Relaxed point defects in WMg3Cu4O8 (R-3m)

Each is one defect in a periodic cell, named by the atoms that it adds and removes. Nearby atoms may have rearranged, and its site needn't be the most stable one. Unless it was free, the lattice is the bulk crystal's, which may come from another functional.

W in place of one O atom (Cu24Mg18O47W7, charge +1, atomic moments summing to 0.9 μB), loosely relaxed in r2SCAN:
96
Lattice="3.0656 8.8495 -5.7019 9.1967 1.7699 5.7019 9.1967 -1.7699 -5.7019" pbc="T T T"
Cu 9.203 5.307 -8.549
Cu 12.285 5.281 -8.541
O 15.329 5.37 -6.75
O 10.89 2.745 -6.743
O 12.28 5.169 -6.718
O 9.199 5.335 -6.713
O 13.953 8.025 -6.748
O 16.753 8.007 -6.724
O 10.657 8.109 -6.675
O 7.687 8.17 -6.621
Mg 9.186 3.57 -5.756
Mg 12.326 8.825 -5.761
W 9.136 -1.743 -5.666
Mg 7.668 0.928 -5.671
Mg 10.712 0.893 -5.731
W 6.12 3.582 -5.706
W 12.247 3.565 -5.652
Mg 7.669 6.242 -5.71
Mg 13.813 6.214 -5.693
Mg 16.845 6.204 -5.665
Mg 10.727 6.257 -5.732
Mg 6.009 8.825 -5.747
Mg 18.372 8.845 -5.674
O 9.218 1.811 -4.755
O 10.578 -0.937 -4.672
O 12.306 1.881 -4.717
O 6.13 1.96 -4.672
O 13.743 4.33 -4.68
O 16.905 4.317 -4.688
O 4.688 4.379 -4.69
O 7.539 4.386 -4.687
O 6.084 7.08 -4.711
O 12.289 7.064 -4.686
O 18.384 7.063 -4.687
O 3.053 7.22 -4.655
O 9.223 7.176 -4.68
O 15.327 7.21 -4.664
O 7.759 -0.946 -4.616
O 10.859 4.361 -4.65
Cu 7.272 9.254 -2.974
Cu 10.829 -0.884 -2.868
Cu 12.373 1.64 -2.895
Cu 6.172 1.666 -2.887
Cu 9.292 1.807 -2.922
Cu 7.699 4.447 -2.876
Cu 13.871 4.412 -2.862
Cu 16.782 4.42 -2.871
Cu 1.586 4.474 -2.855
Cu 4.531 4.517 -2.883
Cu 6.074 7.098 -2.882
Cu 12.289 7.052 -2.852
Cu 15.302 7.115 -2.852
Cu 9.134 7.22 -2.857
Cu 13.807 9.718 -2.86
Cu 4.655 -0.775 -2.779
Cu 7.498 -0.809 -2.799
Cu 10.599 4.32 -2.849
Cu 15.278 2.141 -2.697
Cu 11.253 9.28 -2.741
O 12.317 1.63 -1.056
O 18.341 1.62 -1.055
O 6.165 1.692 -1.078
O 9.325 1.743 -1.089
O 4.515 4.528 -1.055
O 16.721 4.518 -1.052
O 2.999 1.734 -1.026
O 7.725 4.494 -1.046
O 10.559 4.489 -1.035
O 13.905 4.507 -1.039
O 9.157 6.926 -1.043
O 15.311 6.977 -1.039
O 12.216 7.078 -1.009
O 10.811 9.783 -0.99
O 13.603 9.796 -1.046
O 15.323 1.823 -0.904
Mg 7.795 2.636 -0.31
Mg 4.538 2.685 -0.309
Mg 6.121 5.379 -0.141
W 12.321 0.004 -0.023
Mg 10.758 2.632 0.004
W 9.191 5.324 0.012
Mg 12.252 5.305 -0.029
Mg 10.708 7.967 0.036
Mg 13.752 7.974 -0.019
W 6.085 0.068 0.097
Mg 13.781 2.681 0.061
O 10.874 0.813 1.028
O 9.129 3.642 0.989
O 12.236 3.563 0.988
O 10.571 6.11 1.046
O 13.678 0.817 1.088
O 7.771 0.873 1.123
O 6.037 3.339 1.132
W 6.134 1.595 1.936
Cu 9.12 3.523 2.821
Cu 12.205 3.521 2.825

W in place of one O atom (Cu24Mg18O47W7, charge +5, atomic moments summing to 0.9 μB), loosely relaxed in r2SCAN:
96
Lattice="3.0656 8.8495 -5.7019 9.1967 1.7699 5.7019 9.1967 -1.7699 -5.7019" pbc="T T T"
Cu 12.211 5.341 -8.657
Cu 13.975 7.78 -8.679
Cu 9.232 5.425 -8.579
Cu 10.638 7.716 -8.509
O 16.975 8.327 -7.045
O 14.058 8.027 -6.873
O 10.901 2.766 -6.762
O 12.33 5.144 -6.819
O 15.356 5.432 -6.781
O 9.249 5.384 -6.743
O 7.812 8.108 -6.72
O 10.692 8.099 -6.688
Mg 12.438 8.803 -5.811
Mg 10.715 0.958 -5.706
W 6.116 3.629 -5.65
Mg 9.201 3.6 -5.747
W 12.276 3.591 -5.709
Mg 7.682 6.187 -5.741
Mg 10.803 6.175 -5.719
Mg 13.881 6.238 -5.719
Mg 16.89 6.172 -5.666
W 9.257 8.773 -5.717
Mg 7.669 1.019 -5.513
O 10.56 -0.984 -4.782
O 12.344 7.071 -4.765
O 2.977 7.237 -4.82
O 15.453 7.315 -4.773
O 9.242 1.857 -4.693
O 12.247 1.94 -4.686
O 16.882 4.311 -4.665
O 10.912 4.389 -4.666
O 13.759 4.353 -4.685
O 4.666 4.495 -4.689
O 7.563 4.454 -4.657
O 18.39 7.119 -4.725
O 9.286 7.163 -4.667
O 6.207 7.313 -4.72
O 7.816 -0.974 -4.632
O 6.099 2.116 -4.488
Cu 7.404 8.666 -3.796
Cu 13.859 9.611 -2.984
Cu 3.046 1.881 -2.856
Cu 9.283 1.852 -2.858
Cu 12.148 1.977 -2.856
Cu 10.641 4.292 -2.857
Cu 1.605 4.364 -2.862
Cu 12.35 6.915 -2.929
Cu 5.947 7.075 -2.877
Cu 15.437 7.177 -2.907
Cu 7.648 4.347 -2.815
Cu 4.587 4.445 -2.842
Cu 13.864 4.413 -2.849
Cu 16.751 4.354 -2.833
Cu 9.266 7.082 -2.838
Cu 11.421 9.01 -2.821
Cu 16.888 9.652 -2.845
Cu 5.964 1.923 -2.658
Cu 15.167 2.092 -2.464
O 10.542 9.915 -1.317
O 13.535 9.773 -1.196
O 18.317 1.676 -1.064
O 12.325 1.751 -1.057
O 12.169 7.067 -1.104
O 9.257 1.715 -1.024
O 3.026 1.792 -1.008
O 7.66 4.399 -0.961
O 4.58 4.464 -0.985
O 10.502 4.487 -1.049
O 13.942 4.56 -1.018
O 16.692 4.568 -1.009
O 9.124 6.893 -1.033
O 15.318 7.042 -1.05
O 6.046 1.686 -0.788
O 15.35 1.952 -0.681
Mg 2.905 -0.03 -0.372
W 12.37 0.063 -0.184
Mg 6.134 5.484 -0.215
Mg 7.785 2.564 -0.101
Mg 13.705 7.98 -0.125
W 18.349 0.087 -0.049
Mg 4.455 2.7 -0.038
Mg 10.743 2.654 0.026
W 9.172 5.279 0.04
Mg 12.238 5.338 -0.039
Mg 10.657 7.953 -0.032
Mg 15.325 0.098 0.156
Mg 13.77 2.763 0.179
O 10.948 0.787 0.905
O 13.653 0.829 1.042
O 9.124 3.619 1.035
O 12.203 3.629 1.02
O 10.544 6.108 1.04
O 7.45 0.885 1.268
O 5.676 2.809 1.704
W 6.042 1.384 2.818
Cu 9.152 3.727 2.853

W in place of one O atom (Cu24Mg18O47W7, charge +7, atomic moments summing to 1 μB), loosely relaxed in r2SCAN:
96
Lattice="3.0656 8.8495 -5.7019 9.1967 1.7699 5.7019 9.1967 -1.7699 -5.7019" pbc="T T T"
Cu 10.641 2.972 -8.5
Cu 12.276 5.304 -8.47
Cu 13.75 7.849 -8.531
O 10.715 8.007 -6.761
O 9.076 5.203 -6.677
O 15.42 5.195 -6.674
O 13.834 7.932 -6.7
O 16.628 8.024 -6.733
O 7.83 8.051 -6.729
O 10.82 2.864 -6.637
O 12.235 5.268 -6.536
Mg 10.559 6.17 -5.96
Mg 13.939 6.104 -5.857
Mg 9.02 3.461 -5.752
Mg 10.701 0.836 -5.695
W 12.27 3.49 -5.677
Mg 7.667 6.204 -5.653
Mg 16.866 6.201 -5.73
W 15.303 8.787 -5.591
Mg 4.735 6.343 -5.448
O 9.084 1.695 -4.89
O 5.981 1.956 -4.755
O 7.762 -0.962 -4.722
O 7.42 4.321 -4.694
O 17.15 4.365 -4.714
O 4.622 4.456 -4.65
O 3.056 7.147 -4.656
O 9.338 7.215 -4.716
O 10.54 -0.995 -4.647
O 12.286 1.965 -4.588
O 15.238 7.131 -4.649
O 18.228 7.143 -4.624
O 6.275 7.161 -4.612
O 13.515 4.515 -4.329
O 11.046 4.394 -4.18
Cu 11.752 8.256 -3.6
Cu 8.936 1.56 -3.073
Cu 7.701 -0.824 -2.903
Cu 15.364 1.625 -2.898
Cu 6.169 1.746 -2.919
Cu 7.601 4.465 -2.884
Cu 16.99 4.586 -2.909
Cu 9.251 7.258 -2.88
Cu 12.278 1.714 -2.791
Cu 14.614 3.818 -2.807
Cu 4.711 4.751 -2.795
O 12.367 6.712 -2.836
Cu 6.229 7.017 -2.799
Cu 18.239 7.012 -2.811
Cu 15.398 7.213 -2.819
Cu 3.088 1.585 -2.706
Cu 10.095 3.464 -2.66
W 12.296 4.972 -2.709
O 9.276 2.03 -1.271
O 18.402 1.536 -1.152
O 10.943 4.716 -1.159
O 6.255 1.628 -1.067
O 15.242 1.748 -1.076
O 16.543 4.523 -1.145
O 7.938 4.556 -1.101
O 13.614 4.601 -1.137
O 9.344 7.035 -1.067
O 12.203 1.558 -0.996
O 15.191 7.004 -1.014
O 10.793 9.744 -1.004
O 13.682 9.729 -1.012
O 3.11 1.794 -0.884
O 4.53 4.626 -0.925
Mg 9.242 0.238 -0.479
W 6.142 0.014 -0.072
Mg 16.771 2.615 -0.14
W 9.311 5.402 -0.084
Mg 15.281 0.005 0.013
Mg 13.735 2.576 -0.001
Mg 4.672 2.653 0.019
Mg 7.771 2.706 -0.026
Mg 6.307 5.262 0.001
W 15.228 5.362 -0.024
Mg 3.067 0.034 0.074
Mg 10.796 2.598 0.061
Mg 10.584 8.119 0.269
Mg 12.259 5.122 0.573
O 9.374 3.752 0.916
O 7.767 0.76 1.005
O 10.701 0.753 0.986
O 6.226 3.526 0.973
O 4.898 0.824 1.081
O 13.633 0.772 1.061
O 10.705 6.239 1.053
O 12.275 3.322 1.162
Cu 9.377 3.523 2.744
Cu 10.79 0.896 2.847
Cu 4.669 0.897 2.882
Cu 13.632 0.912 2.88
Cu 7.423 1.203 2.874
W 9.175 1.771 5.644

W in place of one Cu atom (Cu23Mg18O48W7, charge +3, atomic moments summing to 1.9 μB), loosely relaxed in r2SCAN:
96
Lattice="3.0656 8.8495 -5.7019 9.1967 1.7699 5.7019 9.1967 -1.7699 -5.7019" pbc="T T T"
Cu 12.269 5.31 -8.555
Cu 10.648 7.936 -8.595
Cu 13.882 7.914 -8.585
Cu 16.751 7.931 -8.553
Cu 7.762 7.958 -8.558
O 10.631 8.015 -6.77
O 13.898 8.011 -6.762
O 10.854 2.751 -6.714
O 12.261 5.195 -6.74
O 9.139 5.272 -6.728
O 15.381 5.278 -6.719
O 7.819 8.031 -6.737
O 16.698 8.018 -6.736
Mg 10.673 6.163 -5.85
Mg 13.843 6.162 -5.843
Mg 10.729 0.885 -5.701
Mg 9.184 3.547 -5.673
W 12.263 3.538 -5.69
Mg 15.34 3.554 -5.658
Mg 7.664 6.195 -5.703
Mg 16.86 6.194 -5.703
W 15.32 8.842 -5.678
Mg 4.654 6.226 -5.559
O 7.776 -0.984 -4.703
O 10.605 -0.982 -4.692
O 9.174 1.759 -4.737
O 6.107 1.917 -4.676
O 7.51 4.359 -4.672
O 10.855 4.416 -4.661
O 13.669 4.412 -4.659
O 17.021 4.371 -4.67
O 6.189 7.119 -4.681
O 12.262 7.08 -4.697
O 18.34 7.113 -4.69
O 3.068 7.193 -4.668
O 9.259 7.2 -4.681
O 15.268 7.193 -4.666
O 12.264 1.945 -4.634
O 4.695 4.373 -4.639
Cu 6.139 1.771 -2.853
Cu 9.157 1.803 -2.898
Cu 15.335 1.773 -2.853
Cu 7.57 4.423 -2.851
Cu 16.957 4.451 -2.854
Cu 9.445 7.088 -2.86
W 12.264 7.079 -2.853
Cu 18.348 7.073 -2.858
Cu 10.88 9.498 -2.869
Cu 13.669 9.519 -2.861
Cu 3.104 1.744 -2.806
Cu 12.246 1.701 -2.835
Cu 4.68 4.446 -2.815
Cu 19.841 4.467 -2.821
Cu 10.855 4.639 -2.844
Cu 13.653 4.657 -2.838
Cu 6.178 7.089 -2.849
Cu 15.077 7.071 -2.844
O 18.394 1.596 -1.07
O 9.197 1.841 -1.062
O 7.819 4.524 -1.053
O 16.69 4.507 -1.059
O 6.156 1.623 -1.029
O 12.232 1.612 -1.018
O 3.087 1.783 -0.967
O 15.305 1.766 -1.014
O 4.486 4.523 -1.004
O 10.675 4.539 -1.024
O 13.851 4.525 -1.014
O 9.256 6.967 -1.038
O 15.266 6.961 -1.023
O 12.262 7.077 -1.008
O 10.858 9.747 -1.048
O 13.671 9.744 -1.045
Mg 9.198 0.06 -0.189
Mg 15.316 -0.014 -0.052
Mg 3.079 -0.006 -0.035
W 6.141 0.005 0.003
Mg 13.776 2.647 -0.013
Mg 16.839 2.645 -0.02
Mg 4.621 2.665 0.017
Mg 7.684 2.663 0.01
Mg 10.73 2.655 -0.001
W 9.204 5.319 -0.027
W 15.317 5.306 -0.006
Mg 10.681 7.997 0.139
Mg 12.26 5.25 0.183
O 7.608 0.784 1.01
O 10.782 0.771 1.02
O 13.641 0.785 1.048
O 6.157 3.546 1.009
O 9.227 3.698 1.015
O 4.769 0.803 1.057
O 12.262 3.471 1.06
O 10.626 6.148 1.057
Cu 9.219 3.609 2.833
W 9.196 1.771 5.687

W in place of one Cu atom (Cu23Mg18O48W7, charge +1, atomic moments summing to 2 μB), loosely relaxed in r2SCAN:
96
Lattice="3.0656 8.8495 -5.7019 9.1967 1.7699 5.7019 9.1967 -1.7699 -5.7019" pbc="T T T"
Cu 12.269 5.31 -8.555
Cu 16.758 7.963 -8.55
O 10.63 8.018 -6.755
O 13.896 8.016 -6.75
O 10.852 2.741 -6.722
O 12.261 5.195 -6.739
O 9.14 5.273 -6.725
O 15.382 5.277 -6.718
O 7.811 8.034 -6.733
O 16.705 8.026 -6.732
Mg 10.675 6.162 -5.852
Mg 13.844 6.161 -5.849
Mg 10.73 0.885 -5.701
Mg 9.185 3.54 -5.683
W 12.263 3.535 -5.676
Mg 15.338 3.546 -5.669
Mg 7.664 6.195 -5.703
Mg 16.861 6.195 -5.704
W 15.322 8.845 -5.658
W 9.204 8.856 -5.674
Mg 4.653 6.226 -5.557
O 7.778 -0.975 -4.69
O 10.607 -0.972 -4.684
O 9.18 1.76 -4.735
O 6.115 1.921 -4.671
O 4.696 4.371 -4.652
O 7.518 4.355 -4.676
O 10.845 4.399 -4.675
O 13.676 4.402 -4.671
O 17.014 4.363 -4.676
O 6.187 7.117 -4.684
O 12.262 7.079 -4.713
O 18.34 7.114 -4.691
O 3.069 7.193 -4.67
O 9.249 7.19 -4.685
O 15.277 7.185 -4.674
O 12.267 1.93 -4.641
Cu 7.615 -0.885 -2.878
Cu 10.783 -0.891 -2.874
Cu 6.138 1.77 -2.852
Cu 9.159 1.79 -2.891
Cu 15.333 1.774 -2.853
Cu 7.586 4.394 -2.857
Cu 16.945 4.417 -2.858
Cu 6.18 7.085 -2.85
Cu 9.497 7.087 -2.859
W 12.263 7.078 -2.853
Cu 18.347 7.079 -2.857
Cu 10.896 9.466 -2.86
Cu 13.634 9.468 -2.858
Cu 4.681 -0.861 -2.85
Cu 12.271 1.685 -2.84
Cu 3.102 1.758 -2.813
Cu 4.646 4.421 -2.828
Cu 19.872 4.426 -2.829
Cu 10.888 4.685 -2.85
Cu 13.638 4.69 -2.845
Cu 15.031 7.07 -2.847
O 18.391 1.61 -1.063
O 7.805 4.513 -1.055
O 16.705 4.498 -1.058
O 6.148 1.619 -1.033
O 12.241 1.612 -1.022
O 3.082 1.782 -0.969
O 9.193 1.837 -1.05
O 15.314 1.77 -1.005
O 4.484 4.514 -1.016
O 10.668 4.521 -1.021
O 13.856 4.512 -1.017
O 9.249 6.974 -1.033
O 15.277 6.969 -1.02
O 12.262 7.077 -0.993
O 10.85 9.757 -1.034
O 13.68 9.761 -1.032
Mg 9.196 0.06 -0.177
Mg 3.078 0 -0.025
Mg 15.317 -0.006 -0.04
Mg 13.783 2.647 -0.013
Mg 16.841 2.645 -0.003
Mg 4.619 2.664 0
Mg 7.676 2.663 0.011
Mg 10.73 2.655 -0.002
W 9.203 5.315 -0.047
W 15.319 5.304 -0.03
Mg 10.681 7.997 0.144
Mg 12.261 5.25 0.173
O 7.602 0.798 1.014
O 10.79 0.789 1.016
O 6.147 3.542 1.002
O 12.265 3.474 1.048
O 9.22 3.698 1.018
O 10.626 6.144 1.047
O 4.753 0.811 1.056
O 13.654 0.796 1.051
Cu 9.199 3.626 2.838
W 9.196 1.775 5.672

W in place of one Cu atom (Cu23Mg18O48W7, charge +2, atomic moments summing to 2.9 μB), loosely relaxed in r2SCAN:
96
Lattice="3.0656 8.8495 -5.7019 9.1967 1.7699 5.7019 9.1967 -1.7699 -5.7019" pbc="T T T"
Cu 12.269 5.311 -8.555
Cu 10.654 7.943 -8.592
Cu 13.878 7.926 -8.583
Cu 16.75 7.937 -8.554
Cu 7.758 7.957 -8.559
O 10.63 8.015 -6.766
O 13.896 8.011 -6.758
O 10.852 2.748 -6.718
O 12.261 5.195 -6.739
O 9.14 5.273 -6.724
O 15.381 5.277 -6.717
O 7.814 8.028 -6.737
O 16.701 8.018 -6.735
Mg 10.675 6.164 -5.848
Mg 13.843 6.162 -5.844
Mg 10.729 0.885 -5.702
Mg 9.184 3.544 -5.674
W 12.262 3.534 -5.691
Mg 15.339 3.552 -5.657
Mg 7.664 6.195 -5.703
Mg 16.86 6.195 -5.703
W 15.322 8.846 -5.68
Mg 4.652 6.226 -5.56
O 7.775 -0.982 -4.701
O 10.606 -0.979 -4.69
O 9.175 1.759 -4.738
O 6.108 1.914 -4.676
O 7.514 4.362 -4.672
O 10.851 4.408 -4.667
O 13.669 4.412 -4.661
O 17.019 4.371 -4.672
O 6.188 7.118 -4.685
O 12.262 7.081 -4.701
O 18.34 7.114 -4.692
O 3.068 7.193 -4.669
O 9.258 7.199 -4.683
O 15.269 7.191 -4.668
O 12.263 1.94 -4.64
O 4.697 4.374 -4.643
Cu 6.139 1.772 -2.852
Cu 9.161 1.798 -2.895
Cu 15.335 1.773 -2.853
Cu 16.96 4.447 -2.852
Cu 9.444 7.086 -2.86
W 12.264 7.079 -2.853
Cu 18.345 7.076 -2.857
Cu 10.876 9.507 -2.867
Cu 13.66 9.511 -2.86
Cu 3.101 1.749 -2.809
Cu 12.245 1.699 -2.84
Cu 4.677 4.441 -2.816
Cu 7.573 4.426 -2.85
Cu 19.845 4.453 -2.825
Cu 10.863 4.646 -2.845
Cu 13.657 4.646 -2.839
Cu 6.182 7.086 -2.85
Cu 15.077 7.072 -2.844
O 18.394 1.601 -1.065
O 9.196 1.84 -1.055
O 16.693 4.508 -1.056
O 6.155 1.626 -1.028
O 12.235 1.614 -1.021
O 3.086 1.783 -0.966
O 15.308 1.767 -1.009
O 4.487 4.521 -1.006
O 7.813 4.522 -1.05
O 10.671 4.533 -1.02
O 13.853 4.525 -1.014
O 9.254 6.968 -1.037
O 15.267 6.961 -1.022
O 12.262 7.077 -1.004
O 10.856 9.747 -1.045
O 13.675 9.752 -1.038
Mg 9.197 0.059 -0.185
Mg 15.316 -0.012 -0.052
Mg 3.079 -0.003 -0.033
W 6.138 0.008 -0.001
Mg 13.778 2.646 -0.015
Mg 16.841 2.645 -0.017
Mg 4.62 2.666 0.015
Mg 7.682 2.663 0.012
Mg 10.73 2.655 -0.001
W 9.201 5.314 -0.024
W 15.32 5.302 -0.002
Mg 10.681 7.997 0.139
Mg 12.26 5.251 0.18
O 7.606 0.784 1.011
O 10.787 0.777 1.016
O 13.646 0.787 1.046
O 6.154 3.544 1.005
O 9.224 3.696 1.018
O 4.766 0.802 1.054
O 12.263 3.472 1.052
O 10.627 6.148 1.052
Cu 9.219 3.611 2.837
W 9.196 1.775 5.687

W in place of one Mg atom (Cu24Mg17O48W7, charge +4), loosely relaxed in r2SCAN:
96
Lattice="3.0656 8.8495 -5.7019 9.1967 1.7699 5.7019 9.1967 -1.7699 -5.7019" pbc="T T T"
Cu 9.236 5.429 -8.58
Cu 12.363 5.376 -8.552
Cu 13.908 7.85 -8.585
Cu 10.472 7.748 -8.495
O 10.864 2.679 -6.751
O 7.681 8.013 -6.755
O 13.93 8.015 -6.768
O 16.725 8.018 -6.761
O 12.272 5.162 -6.745
O 9.254 5.333 -6.743
O 15.32 5.326 -6.693
O 10.505 8.06 -6.692
W 6.13 8.764 -5.945
Mg 9.203 3.537 -5.756
Mg 7.737 6.111 -5.757
Mg 7.636 0.961 -5.7
W 6.118 3.552 -5.659
W 12.271 3.556 -5.716
Mg 10.736 6.169 -5.66
Mg 13.804 6.208 -5.667
Mg 16.859 6.21 -5.657
Mg 10.693 0.959 -5.622
W 9.069 -1.698 -5.55
O 10.794 -0.989 -4.738
O 9.156 1.786 -4.693
O 12.263 1.862 -4.691
O 10.852 4.318 -4.679
O 13.669 4.326 -4.667
O 4.682 4.406 -4.675
O 7.563 4.397 -4.675
O 16.98 4.365 -4.657
O 12.234 7.126 -4.733
O 3.169 7.229 -4.678
O 9.094 7.217 -4.661
O 18.43 7.153 -4.713
O 6.126 7.338 -4.691
O 7.757 -0.894 -4.582
O 6.111 1.963 -4.611
O 15.325 7.251 -4.637
Cu 12.238 1.809 -2.863
Cu 1.618 4.338 -2.868
Cu 7.752 4.334 -2.857
Cu 10.616 4.254 -2.865
Cu 13.898 4.314 -2.859
Cu 4.538 4.368 -2.855
Cu 12.248 7.198 -2.894
Cu 13.649 9.518 -2.893
Cu 16.985 9.55 -2.889
Cu 7.562 9.596 -2.874
Cu 6.076 1.784 -2.79
Cu 9.156 1.857 -2.846
Cu 15.379 1.858 -2.829
Cu 16.763 4.32 -2.848
Cu 15.301 7.122 -2.813
Cu 6.126 7.195 -2.806
Cu 9.067 7.154 -2.827
Cu 10.967 9.562 -2.797
O 12.257 1.63 -1.051
O 10.575 4.503 -1.056
O 13.952 4.542 -1.05
O 12.211 7.119 -1.062
O 13.777 9.794 -1.061
O 3.07 1.64 -1.028
O 6.059 1.576 -0.971
O 18.457 1.586 -0.989
O 9.155 1.784 -1.003
O 15.362 1.805 -0.983
O 4.482 4.447 -1.034
O 7.795 4.513 -1.038
O 16.703 4.545 -1.037
O 9.182 6.977 -1.016
O 15.322 7.041 -0.977
O 10.94 9.85 -0.995
Mg 9.254 0.002 -0.1
Mg 15.264 0.014 -0.088
Mg 12.24 5.315 -0.07
Mg 13.715 7.891 -0.061
W 12.258 0.016 -0.017
Mg 7.7 2.726 0.009
Mg 10.714 2.671 -0.009
Mg 13.79 2.667 -0.018
Mg 6.145 5.312 -0.021
W 9.197 5.333 0.008
Mg 10.715 7.954 0.02
Mg 4.641 2.724 0.097
W 6.257 0.056 0.158
O 4.532 0.77 0.972
O 10.835 0.817 0.998
O 13.679 0.824 1
O 6.173 3.543 1.032
O 12.267 3.56 0.956
O 10.634 6.139 1.02
O 7.584 0.855 1.112
O 9.214 3.711 1.067
Cu 12.263 3.533 2.777
Cu 9.232 3.56 2.89

W in place of one Mg atom (Cu24Mg17O48W7, charge +3, atomic moments summing to 1 μB), loosely relaxed in r2SCAN:
96
Lattice="3.0656 8.8495 -5.7019 9.1967 1.7699 5.7019 9.1967 -1.7699 -5.7019" pbc="T T T"
Cu 12.318 5.342 -8.562
Cu 9.257 5.413 -8.579
Cu 13.9 7.901 -8.568
Cu 16.747 7.905 -8.554
Cu 10.509 7.747 -8.542
O 13.935 8.017 -6.75
O 10.858 2.67 -6.745
O 12.275 5.148 -6.749
O 9.253 5.325 -6.739
O 15.322 5.32 -6.668
O 7.72 8.027 -6.74
O 10.568 8.031 -6.736
O 16.721 8.017 -6.739
Mg 9.199 3.539 -5.752
Mg 7.731 6.142 -5.776
Mg 7.636 0.951 -5.69
W 12.27 3.543 -5.719
W 6.118 3.563 -5.67
Mg 10.741 6.163 -5.67
Mg 13.804 6.204 -5.667
Mg 16.858 6.211 -5.657
Mg 10.678 0.948 -5.612
O 10.701 -0.97 -4.708
O 9.149 1.796 -4.685
O 12.261 1.855 -4.686
O 10.852 4.313 -4.681
O 13.663 4.319 -4.666
O 4.685 4.413 -4.679
O 7.562 4.407 -4.683
O 16.988 4.36 -4.658
O 12.236 7.109 -4.732
O 18.431 7.139 -4.716
O 3.128 7.237 -4.684
O 9.123 7.23 -4.671
O 6.137 7.295 -4.667
O 7.776 -0.929 -4.634
O 6.113 1.965 -4.623
O 15.323 7.246 -4.632
Cu 12.243 1.772 -2.856
Cu 1.612 4.324 -2.865
Cu 4.525 4.348 -2.858
Cu 10.626 4.278 -2.868
Cu 13.892 4.305 -2.857
Cu 7.748 4.355 -2.865
Cu 12.229 7.176 -2.892
Cu 10.942 9.511 -2.852
Cu 13.69 9.591 -2.871
Cu 16.955 9.584 -2.875
Cu 6.059 1.815 -2.805
Cu 9.165 1.851 -2.838
Cu 15.37 1.854 -2.823
Cu 16.774 4.306 -2.848
Cu 9.083 7.11 -2.844
Cu 15.3 7.138 -2.81
Cu 6.144 7.175 -2.782
O 10.585 4.497 -1.056
O 12.211 7.11 -1.055
O 10.891 9.819 -1.051
O 3.075 1.643 -1.007
O 6.064 1.61 -0.991
O 12.257 1.631 -1.038
O 18.443 1.62 -1.006
O 9.164 1.78 -0.997
O 15.355 1.8 -0.978
O 4.484 4.44 -1.032
O 7.79 4.504 -1.042
O 13.945 4.536 -1.047
O 16.706 4.54 -1.037
O 9.177 6.963 -1.027
O 15.321 7.034 -0.983
O 13.744 9.811 -1.034
W 3.066 -0.022 -0.09
Mg 9.249 -0.001 -0.078
Mg 15.257 0.012 -0.069
Mg 12.243 5.318 -0.065
Mg 13.72 7.924 -0.073
W 6.237 0.019 0.048
W 12.254 0.017 0.009
W 18.276 0.031 0.041
Mg 7.697 2.71 0.02
Mg 10.719 2.672 -0.002
Mg 13.789 2.67 -0.007
Mg 6.146 5.31 -0.016
W 9.195 5.326 -0.003
Mg 10.71 7.941 0.016
Mg 4.656 2.72 0.11
O 4.633 0.8 1.011
O 10.834 0.825 1.018
O 13.679 0.836 1.017
O 6.181 3.556 1.038
O 12.269 3.57 0.97
O 10.626 6.128 1.02
O 7.565 0.82 1.054
O 9.215 3.702 1.055
Cu 12.276 3.595 2.795
Cu 9.248 3.594 2.877
